Relaxed structures from a DFT study of these cases:
- Ga on Ti's site in TiSi2 (Fddd)
- Ga on Si's site in TiSi2 (Fddd)

They can include metastable forms and reference structures, such as a clean host or a free molecule. Learned potentials proposed many of the starting structures, and made any amorphous part.

A periodic cell (GaSi128Ti63), relaxed in r2SCAN:
192
Lattice="9.5576 8.2293 8.5228 -9.5576 -8.2293 8.5228 9.5576 -8.2293 -8.5228" pbc="T T T"
Si 8.362 -8.95 -6.393
Ti 8.367 -6.185 -6.392
Si 4.782 -11.012 -4.264
Si 7.169 -9.569 -4.263
Ti 4.778 -8.23 -4.26
Si 7.168 -6.899 -4.261
Si 4.779 -5.45 -4.26
Si 9.549 -5.441 -4.261
Si 3.583 -13.058 -2.138
Ti 3.581 -10.277 -2.144
Si 5.982 -8.942 -2.138
Si 3.581 -7.51 -2.131
Si 8.369 -7.504 -2.131
Ti 5.977 -6.172 -2.129
Ti 10.753 -6.159 -2.137
Si 3.583 -4.831 -2.133
Si 8.364 -4.829 -2.123
Si 13.138 -4.834 -2.131
Si 5.975 -3.385 -2.129
Si 10.757 -3.377 -2.109
Ti 13.139 -2.067 -2.118
Ti 8.366 -2.048 -2.118
Si 2.414 -11.073 -0.059
Si 2.398 -13.671 -0.001
Ti 0.017 -12.343 0.006
Ti 4.767 -12.331 0.005
Si 4.793 -9.579 -0.023
Ti 2.373 -8.23 0.006
Ti 7.17 -8.222 -0.005
Si 4.777 -6.883 0
Si 9.56 -6.893 -0.001
Si 11.946 -5.453 0.001
Si 2.387 -5.443 -0.007
Si 7.166 -5.446 0.002
Ti 4.777 -4.116 -0.001
Ti 9.555 -4.118 0.011
Si 2.391 -2.774 -0.001
Si 7.165 -2.783 0.003
Si 11.952 -2.779 0.013
Si 4.778 -1.34 0.002
Si 9.552 -1.335 0.013
Si 14.34 -1.332 0.003
Ti 2.391 -0.011 -0.004
Ti 7.169 0 -0.001
Ti 11.949 0.003 0.011
Si 1.195 -13.222 2.131
Si -1.305 -11.708 2.089
Ga 1.195 -10.287 2.131
Ti 5.96 -10.287 2.131
Si 3.694 -8.865 2.089
Si 8.362 -8.945 2.126
Si 5.982 -7.494 2.131
Si 1.195 -7.352 2.131
Ti -1.191 -6.159 2.131
Ti 3.58 -6.159 2.13
Ti 8.362 -6.171 2.131
Si 1.195 -4.815 2.131
Si 5.973 -4.835 2.133
Si 10.752 -4.836 2.131
Si -1.196 -3.394 2.131
Si 3.585 -3.394 2.13
Si 8.358 -3.392 2.132
Si 13.146 -3.392 2.13
Ti 1.195 -2.057 2.131
Ti 5.974 -2.057 2.131
Ti 10.752 -2.057 2.131
Ti 15.531 -2.057 2.131
Si 3.585 -0.721 2.131
Si 8.358 -0.722 2.13
Si 13.146 -0.722 2.132
Si 1.195 0.7 2.131
Si 5.973 0.72 2.129
Si 10.752 0.721 2.131
Si 15.531 0.72 2.133
Ti 3.58 2.044 2.131
Ti 8.362 2.056 2.131
Ti 13.142 2.056 2.131
Si 3.694 -11.708 2.172
Si -1.305 -8.865 2.172
Si 9.552 -2.779 4.248
Si 11.952 -1.335 4.248
Ti -2.377 -12.331 4.256
Ti 2.373 -12.343 4.255
Si -0.025 -11.073 4.321
Si 4.793 -10.994 4.285
Si -2.403 -9.579 4.285
Si 7.177 -9.566 4.256
Si 2.414 -9.501 4.321
Ti -4.781 -8.222 4.267
Ti 0.017 -8.23 4.255
Ti 4.767 -8.242 4.256
Ti 9.554 -8.23 4.259
Si -2.388 -6.883 4.261
Si 2.398 -6.903 4.262
Si 7.168 -6.894 4.263
Si 9.559 -5.453 4.26
Si -4.777 -5.446 4.259
Si 0.002 -5.443 4.268
Si 4.779 -5.445 4.261
Ti -2.387 -4.116 4.262
Ti 2.391 -4.104 4.265
Ti 7.169 -4.114 4.263
Ti 11.949 -4.118 4.251
Si -0.002 -2.774 4.263
Si 4.778 -2.775 4.26
Si 2.391 -1.341 4.263
Si 7.165 -1.332 4.258
Ti -0.002 -0.011 4.265
Ti 4.777 0.001 4.262
Ti 9.555 0.003 4.251
Si 2.387 1.329 4.268
Si 7.166 1.331 4.259
Si 11.946 1.338 4.26
Si 4.777 2.769 4.261
Si 9.56 2.778 4.263
Ti 7.17 4.107 4.267
Ti -5.974 -10.283 6.391
Si 1.19 -8.967 6.414
Si 5.972 -8.959 6.394
Si -3.593 -8.942 6.4
Si -5.98 -7.504 6.392
Si -1.191 -7.51 6.392
Si 3.583 -7.515 6.4
Si 8.364 -7.513 6.39
Ti -3.588 -6.172 6.39
Ti 1.194 -6.185 6.386
Ti 5.97 -6.172 6.394
Ti 10.752 -6.159 6.398
Si -1.194 -4.831 6.394
Si 3.578 -4.84 6.392
Si 8.366 -4.834 6.392
Si -3.585 -3.385 6.39
Si 1.194 -3.396 6.395
Si 5.965 -3.402 6.385
Si 10.747 -3.377 6.371
Ti -1.195 -2.054 6.393
Ti 3.584 -2.061 6.393
Ti 8.366 -2.067 6.379
Si 1.195 -0.719 6.395
Si 5.975 -0.73 6.39
Si 10.757 -0.738 6.371
Si 3.583 0.716 6.394
Si 8.364 0.714 6.385
Ti 10.753 2.045 6.398
Ti 5.977 2.057 6.39
Si 8.369 3.389 6.392
Si 5.982 4.827 6.4
Si 10.753 4.833 6.389
Ti 8.363 6.168 6.391
Ti 7.17 -8.228 8.522
Si -4.778 -6.899 8.523
Si 0.001 -6.891 8.524
Si 4.781 -6.898 8.525
Si 9.56 -6.901 8.516
Si -2.39 -5.45 8.521
Si 2.387 -5.451 8.521
Si 7.17 -5.461 8.523
Ti -0.003 -4.114 8.525
Ti 4.777 -4.122 8.518
Si -2.381 -2.778 8.528
Si 2.39 -2.779 8.524
Si 7.154 -2.765 8.5
Si 0 -1.335 8.524
Si 4.77 -1.336 8.528
Si 9.533 -1.271 8.464
Ti 2.393 -0.001 8.525
Ti 7.18 -0.013 8.528
Si 4.779 1.335 8.521
Si 9.549 1.327 8.522
Si 7.168 2.785 8.523
Ti 4.778 4.115 8.521
Ti 9.556 4.125 8.519
Si 7.169 5.455 8.525
Si 9.556 6.889 8.521
Si 3.585 -3.398 10.649
Si -3.575 -4.85 10.654
Si 5.965 -4.85 10.653
Si 1.195 -4.835 10.654
Si -1.196 -3.398 10.658
Ti 1.195 -2.057 10.654
Ti 5.987 -2.057 10.654
Si 3.585 -0.716 10.658
Si 1.195 0.72 10.654
Si 5.965 0.736 10.654
Ti 3.585 2.058 10.654
Si 5.974 3.394 10.652
Ti 2.393 -4.114 12.782
Si 0 -2.779 12.783
Si 4.77 -2.778 12.779
Si 2.39 -1.335 12.783
Si 2.387 1.336 12.786
Si 1.194 -0.719 14.912

A periodic cell (GaSi127Ti64), relaxed in r2SCAN:
192
Lattice="9.5576 8.2293 8.5228 -9.5576 -8.2293 8.5228 9.5576 -8.2293 -8.5228" pbc="T T T"
Si 8.378 -8.942 -6.383
Si 4.778 -11.007 -4.26
Si 7.166 -9.567 -4.26
Ti 4.776 -8.23 -4.26
Si 7.166 -6.897 -4.257
Si 9.568 -5.476 -4.273
Ti 7.168 -4.119 -4.265
Ti 9.539 -8.239 -4.216
Si 3.581 -13.064 -2.125
Ti 3.582 -10.287 -2.129
Si 5.971 -8.951 -2.128
Si 3.583 -7.509 -2.129
Si 8.356 -7.506 -2.116
Ti 5.971 -6.17 -2.129
Ti 10.751 -6.17 -2.123
Si 3.583 -4.835 -2.132
Si 8.366 -4.834 -2.136
Si 13.144 -4.833 -2.127
Si 5.976 -3.394 -2.133
Si 10.753 -3.395 -2.132
Ti 8.365 -2.058 -2.132
Ti 13.143 -2.057 -2.13
Si 2.379 -13.705 0.011
Si 2.388 -11.009 0.001
Si -0.001 -9.566 0
Si 4.777 -9.568 0.002
Ti 2.389 -8.231 0
Ti 7.165 -8.231 0.005
Si 0.001 -6.892 0
Si 4.778 -6.895 0.001
Si 9.557 -6.893 0.005
Si 2.391 -5.455 0
Si 7.171 -5.452 -0.001
Si 11.948 -5.451 0.002
Ti 0.002 -4.113 0.004
Ti 4.782 -4.118 -0.003
Ti 9.558 -4.116 -0.001
Si 2.395 -2.781 -0.005
Si 7.169 -2.778 -0.001
Si 11.947 -2.778 0
Si 0.012 -1.325 0.01
Si 4.781 -1.338 -0.001
Si 9.558 -1.338 -0.001
Si 14.336 -1.337 0.001
Ti 7.171 -0.001 -0.002
Ti 11.946 0 0
Ti 16.723 -0.003 0.002
Ti -1.223 -14.385 2.126
Si 1.195 -13.041 2.131
Si -1.196 -11.619 2.131
Si 3.585 -11.619 2.131
Ti 1.195 -10.283 2.131
Ti 5.974 -10.286 2.132
Si -1.195 -8.95 2.13
Si 3.584 -8.95 2.132
Si 8.363 -8.949 2.132
Si 1.195 -7.511 2.131
Si 5.973 -7.509 2.133
Ti -1.195 -6.175 2.131
Ti 3.584 -6.175 2.13
Ti 8.362 -6.172 2.132
Si 1.195 -4.85 2.131
Si 5.974 -4.836 2.129
Si 10.752 -4.834 2.131
Si -1.199 -3.398 2.134
Si 3.588 -3.398 2.127
Si 8.364 -3.395 2.129
Si 13.141 -3.395 2.132
Ti 1.195 -2.108 2.131
Ti 5.974 -2.057 2.13
Ti 10.752 -2.057 2.131
Ti 15.53 -2.057 2.132
Si 3.569 -0.712 2.122
Si 8.364 -0.72 2.131
Si 13.141 -0.72 2.131
Ga 1.195 0.691 2.131
Si 5.975 0.72 2.129
Si 10.752 0.72 2.131
Si 15.53 0.72 2.133
Ti 8.365 2.057 2.131
Ti 13.14 2.057 2.13
Ti 2.393 -12.341 4.262
Si 0.001 -11.009 4.261
Si 4.782 -11.005 4.263
Si -2.388 -9.568 4.26
Si 2.39 -9.566 4.262
Si 7.169 -9.565 4.264
Ti 0 -8.231 4.261
Ti 4.778 -8.228 4.262
Ti 9.556 -8.228 4.258
Si -2.389 -6.895 4.261
Si 2.389 -6.892 4.261
Si 7.167 -6.89 4.26
Si -4.781 -5.452 4.263
Si -0.002 -5.455 4.261
Si 9.556 -5.451 4.259
Si 4.777 -5.449 4.259
Ti -2.392 -4.118 4.264
Ti 2.387 -4.113 4.257
Ti 7.167 -4.113 4.259
Ti 11.947 -4.116 4.262
Si -0.006 -2.781 4.267
Si 4.776 -2.776 4.258
Si 9.557 -2.778 4.261
Si 2.378 -1.325 4.251
Si 7.168 -1.337 4.261
Si 11.946 -1.338 4.262
Ti 4.782 -0.003 4.26
Ti 9.558 0 4.262
Si 2.404 1.347 4.285
Si 7.17 1.338 4.262
Si 11.947 1.337 4.262
Si 4.785 2.778 4.269
Si 9.558 2.778 4.262
Si 14.335 2.777 4.261
Ti 7.172 4.117 4.266
Ti 11.947 4.115 4.261
Ti -5.972 -10.284 6.389
Si -3.581 -8.951 6.389
Si 1.195 -8.95 6.392
Si 5.973 -8.949 6.393
Si -5.967 -7.506 6.378
Si -1.194 -7.509 6.391
Si 3.583 -7.508 6.392
Si 8.361 -7.51 6.39
Ti -3.581 -6.17 6.39
Ti 1.194 -6.173 6.392
Ti 5.97 -6.17 6.388
Ti 10.754 -6.17 6.384
Si -1.194 -4.835 6.393
Si 3.581 -4.834 6.389
Si 8.36 -4.833 6.389
Si -3.587 -3.394 6.394
Si 1.194 -3.395 6.392
Si 5.971 -3.393 6.388
Si 10.752 -3.395 6.393
Ti -1.197 -2.055 6.395
Ti 3.582 -2.056 6.389
Ti 8.362 -2.057 6.392
Si 1.199 -0.718 6.403
Si 5.974 -0.719 6.392
Si 10.752 -0.721 6.392
Si 3.586 0.72 6.394
Si 8.364 0.721 6.392
Ti 5.977 2.059 6.396
Ti 10.753 2.057 6.392
Si 8.366 3.395 6.395
Si 5.976 4.837 6.396
Si 10.753 4.835 6.393
Ti 8.365 6.173 6.395
Ti -7.149 -8.239 8.478
Si -4.777 -6.897 8.518
Si 0 -6.892 8.523
Si 4.777 -6.892 8.522
Si 9.543 -6.883 8.499
Si -2.388 -5.452 8.524
Si 2.389 -5.451 8.522
Si 7.162 -5.452 8.515
Ti -4.778 -4.119 8.527
Ti 0 -4.115 8.524
Ti 4.775 -4.113 8.519
Ti 9.554 -4.112 8.523
Si -2.389 -2.78 8.526
Si 2.388 -2.776 8.522
Si 7.165 -2.776 8.521
Si -0.001 -1.337 8.526
Si 4.778 -1.336 8.521
Ti 2.391 0.001 8.527
Ti 7.169 0.001 8.522
Si 4.78 1.339 8.524
Si 7.17 2.78 8.525
Ti 4.78 4.117 8.525
Si 7.171 5.453 8.526
Ti -5.946 -6.155 10.658
Si -3.577 -4.833 10.657
Si 1.195 -4.835 10.654
Si 5.967 -4.833 10.65
Si -1.193 -3.394 10.655
Si 3.582 -3.394 10.652
Ti 1.195 -2.057 10.654
Ti 5.973 -2.056 10.652
Si 3.584 -0.72 10.652
Si 1.195 0.72 10.654
Si 5.974 0.721 10.652
Ti 3.585 2.058 10.653
Si 5.973 3.393 10.655
Si 0.001 -2.776 12.785
Si 4.778 -2.78 12.781
Si 2.39 -1.337 12.781
Ti 4.782 -0.002 12.779
Si 2.39 1.336 12.779
Si 1.191 -0.718 14.904
